Relaxed crystal structures

Ba4ZrAs4 (P42/nmc), relaxed in r2SCAN+rVV10:
{"group": "P4_2/nmc", "origin": 2, "cell": {"a": 9.421, "c": 7.131}, "sites": [["Ba", "8g", 0.25, 0.0254, 0.5838], ["Zr", "2a", 0.75, 0.25, 0.75], ["As", "8g", 0.25, 0.5224, 0.044]]}

Ba4InAs3Te (Cmmm), relaxed in r2SCAN+rVV10:
{"group": "Cmmm", "cell": {"a": 9.998, "b": 9.514, "c": 13.726}, "sites": [["In", "4k", 0, 0, 0.132], ["As", "4g", 0.2058, 0, 0], ["Ba", "4i", 0, 0.2974, 0], ["As", "8n", 0, 0.2317, 0.2423], ["Ba", "8o", 0.2801, 0, 0.2545], ["Te", "4h", 0.2678, 0, 0.5], ["Ba", "4j", 0, 0.2314, 0.5]]}

Ba3In2As4 (Pnnm), relaxed in HSEsol:
{"group": "Pnnm", "cell": {"a": 7.517, "b": 16.97, "c": 4.47}, "sites": [["Ba", "2b", 0, 0, 0.5], ["Ba", "4g", 0.1816, 0.2966, 0], ["In", "4g", 0.3727, 0.0822, 0], ["As", "4g", 0.7554, 0.3392, 0], ["As", "4g", 0.7254, 0.0682, 0]]}

Ra4SnAs4 (P42/nmc), relaxed in r2SCAN+rVV10:
{"group": "P4_2/nmc", "origin": 2, "cell": {"a": 9.725, "c": 7.155}, "sites": [["Ra", "8g", 0.25, 0.0204, 0.5721], ["Sn", "2a", 0.75, 0.25, 0.75], ["As", "8g", 0.25, 0.524, 0.0454]]}

Ba12Mg2ZrAs8Te4 (P2), relaxed in r2SCAN+rVV10:
{"group": "P2", "cell": {"a": 6.832, "b": 20.509, "c": 6.971, "beta": 90.28}, "sites": [["Mg", "1a", 0, -0.0014, 0], ["Mg", "1c", 0.5, 0, 0], ["Zr", "1b", 0, 0.3281, 0.5], ["As", "2e", 0.2507, 0.9261, 0.2105], ["Ba", "2e", 0.2507, 0.9088, 0.687], ["As", "2e", 0.2508, 0.0724, 0.7927], ["Ba", "2e", 0.2418, 0.0933, 0.3161], ["As", "2e", 0.2245, 0.2538, 0.2891], ["Ba", "2e", 0.2784, 0.2352, 0.8061], ["As", "2e", 0.2165, 0.4022, 0.7204], ["Ba", "2e", 0.2916, 0.4157, 0.2086], ["Te", "2e", 0.2613, 0.5824, 0.2341], ["Ba", "2e", 0.2373, 0.572, 0.7333], ["Te", "2e", 0.2474, 0.7429, 0.7298], ["Ba", "2e", 0.2521, 0.7538, 0.2277]]}

Sr12Mg2ZrAs8Te4 (P2), relaxed in HSEsol:
{"group": "P2", "cell": {"a": 6.508, "b": 19.426, "c": 6.639, "beta": 90.23}, "sites": [["Mg", "1a", 0, -0.0021, 0], ["Mg", "1c", 0.5, -0.0014, 0], ["Zr", "1b", 0, 0.3284, 0.5], ["As", "2e", 0.2502, 0.9217, 0.2203], ["Sr", "2e", 0.2503, 0.9074, 0.6843], ["As", "2e", 0.2515, 0.0748, 0.7824], ["Sr", "2e", 0.2433, 0.0937, 0.3167], ["As", "2e", 0.2335, 0.2524, 0.2814], ["Sr", "2e", 0.2781, 0.235, 0.8063], ["As", "2e", 0.2228, 0.4049, 0.7283], ["Sr", "2e", 0.2921, 0.4171, 0.2077], ["Te", "2e", 0.2603, 0.5823, 0.2366], ["Sr", "2e", 0.238, 0.5721, 0.7351], ["Te", "2e", 0.2477, 0.7431, 0.7323], ["Sr", "2e", 0.2519, 0.754, 0.229]]}

Ba3MgGeAs4 (C2), relaxed in HSEsol:
{"group": "C2", "cell": {"a": 13.949, "b": 10.891, "c": 7.152, "beta": 92.76}, "sites": [["Ba", "4c", 0.1275, 0.128, 0.3186], ["Ba", "4c", 0.1251, 0.8686, 0.8048], ["Ba", "2a", 0, 0.3976, 0], ["Ba", "2b", 0, 0.5933, 0.5], ["Mg", "4c", 0.2923, 0.1234, 0.8171], ["Ge", "4c", 0.2973, 0.8751, 0.3274], ["As", "4c", 0.1126, 0.1887, 0.7734], ["As", "4c", 0.1213, 0.8278, 0.2835], ["As", "4c", 0.3375, 0.0684, 0.1687], ["As", "4c", 0.3347, 0.915, 0.6577]]}

Ba12Mg2ZrAs8Se4 (P2), relaxed in r2SCAN+rVV10:
{"group": "P2", "cell": {"a": 6.685, "b": 20.2, "c": 6.827, "beta": 90.16}, "sites": [["Mg", "1a", 0, -0.0014, 0], ["Mg", "1c", 0.5, -0.0006, 0], ["Zr", "1b", 0, 0.3362, 0.5], ["As", "2e", 0.2501, 0.9232, 0.211], ["Ba", "2e", 0.2501, 0.9032, 0.6926], ["As", "2e", 0.2516, 0.0743, 0.7928], ["Ba", "2e", 0.2428, 0.0961, 0.3142], ["As", "2e", 0.2272, 0.2602, 0.2886], ["Ba", "2e", 0.2792, 0.2408, 0.8047], ["As", "2e", 0.2185, 0.4124, 0.7221], ["Ba", "2e", 0.2895, 0.4285, 0.2102], ["Se", "2e", 0.2594, 0.588, 0.2366], ["Ba", "2e", 0.239, 0.5832, 0.7353], ["Se", "2e", 0.2472, 0.7445, 0.7338], ["Ba", "2e", 0.2523, 0.7498, 0.2309]]}
